Relaxed structures: F-43m ZnS(110) on P-4m2 Si3Ge(112) [diamond structure (110)]

2 cells of ZnS(110) on 1 of Si3Ge(112), with [001] along [1-10]; the film is strained by +2.1% and +1.9% in the plane and −1.3% along its normal. The learned potential PET-MAD placed the film on the substrate, for up to three pairs of terminations. DFT then relaxed up to 6 Å on each side of the interface, with the rest of the substrate held and the rest of the film rigid, and the same atoms of each slab alone.

The interface (12 Ge, 4 H, 20 S, 36 Si and 20 Zn atoms), relaxed in r2SCAN+rVV10:
92
Lattice="5.4703 0 0 0 7.7543 0 0 0 56" pbc="T T F"
H 3.58 1.839 7.326
H 0.528 3.796 7.311
H 3.625 5.804 7.295
H 0.485 7.722 7.338
Si 1.407 3.798 8.519
Ge 2.717 5.775 8.535
Si 2.723 1.865 8.552
Si 1.353 7.719 8.554
Si 4.115 1.853 10.439
Ge 0.006 3.818 10.447
Si 4.096 5.774 10.474
Si 5.467 7.686 10.467
Ge 2.735 1.874 12.39
Si 1.366 3.836 12.414
Si 2.737 5.747 12.395
Si 1.374 7.663 12.371
Si 4.103 1.885 14.347
Si 0 3.805 14.327
Si 4.103 5.724 14.308
Ge 0 7.682 14.327
Si 1.368 3.794 16.247
Si 2.735 1.875 16.266
Ge 2.735 5.752 16.266
Si 1.368 7.71 16.285
Si 4.103 1.865 18.185
Ge 0 3.823 18.204
Si 4.103 5.781 18.224
Si 0 7.7 18.204
Ge 2.735 1.893 20.143
Si 2.735 5.77 20.143
Si 1.368 7.69 20.124
Si 1.368 3.851 20.162
Si 4.103 1.922 22.101
Si 0 3.841 22.082
Si 4.103 5.76 22.062
Ge 0 7.718 22.082
Si 2.735 1.911 24.02
Si 1.368 3.831 24.001
Ge 2.735 5.789 24.02
Si 1.368 7.746 24.039
Ge 5.469 3.842 25.945
Si 5.469 7.723 25.947
Si 4.097 1.886 25.957
Si 4.103 5.801 25.993
Ge 2.725 1.899 27.933
Si 1.361 3.864 27.893
Si 2.725 5.785 27.926
Si 1.351 7.697 27.86
Si 4.214 1.913 29.816
Si 0.073 3.852 29.845
Si 4.178 5.766 29.802
Ge 0.092 7.705 29.871
Zn 1.586 3.843 31.649
S 3.063 1.913 31.749
Zn 1.64 7.711 31.684
S 3.061 5.762 31.754
Zn 4.532 1.897 33.625
Zn 4.537 5.768 33.624
S 0.381 3.831 33.669
S 0.379 7.711 33.668
S 3.115 1.889 35.493
Zn 1.788 3.829 35.52
S 3.116 5.768 35.491
Zn 1.784 7.706 35.521
Zn 4.506 1.889 37.381
S 0.374 3.827 37.38
Zn 4.506 5.766 37.381
S 0.374 7.705 37.38
S 3.11 1.889 39.255
Zn 1.771 3.827 39.255
S 3.11 5.766 39.255
Zn 1.771 7.704 39.255
Zn 4.506 1.889 41.13
S 0.374 3.827 41.129
Zn 4.506 5.766 41.13
S 0.374 7.705 41.129
S 3.11 1.889 43.004
Zn 1.771 3.827 43.004
S 3.11 5.766 43.004
Zn 1.771 7.704 43.004
Zn 4.513 1.896 44.854
S 0.388 3.834 44.893
Zn 4.513 5.773 44.854
S 0.388 7.712 44.893
S 3.108 1.901 46.744
S 3.108 5.779 46.744
Zn 1.772 3.84 46.824
Zn 1.772 7.717 46.824
Zn 4.887 1.904 48.173
Zn 4.887 5.781 48.173
S 0.447 3.842 48.715
S 0.447 7.719 48.715

The strained slab of F-43m ZnS(110) alone (20 S and 20 Zn atoms), relaxed in r2SCAN+rVV10:
40
Lattice="5.4703 0 0 0 7.7543 0 0 0 30.24" pbc="T T F"
S 3.191 1.893 6.596
S 3.191 5.77 6.596
Zn 2.163 3.832 7.138
Zn 2.163 7.709 7.138
Zn 4.517 1.889 8.49
Zn 4.517 5.766 8.49
S 0.383 3.828 8.574
S 0.383 7.705 8.574
S 3.134 1.884 10.422
S 3.134 5.761 10.422
Zn 1.79 3.823 10.46
Zn 1.79 7.7 10.46
Zn 4.513 1.877 12.31
S 0.381 3.816 12.309
Zn 4.513 5.754 12.31
S 0.381 7.693 12.309
S 3.116 1.877 14.184
Zn 1.778 3.816 14.185
S 3.116 5.754 14.184
Zn 1.778 7.693 14.185
Zn 4.513 1.877 16.059
S 0.381 3.816 16.058
Zn 4.513 5.754 16.059
S 0.381 7.693 16.058
S 3.116 1.877 17.933
Zn 1.778 3.816 17.933
S 3.116 5.754 17.933
Zn 1.778 7.693 17.933
Zn 4.519 1.884 19.783
S 0.394 3.823 19.822
Zn 4.519 5.761 19.783
S 0.394 7.7 19.822
S 3.115 1.89 21.673
S 3.115 5.767 21.673
Zn 1.778 3.828 21.753
Zn 1.778 7.705 21.753
Zn 4.893 1.892 23.103
Zn 4.893 5.769 23.103
S 0.454 3.83 23.644
S 0.454 7.708 23.644
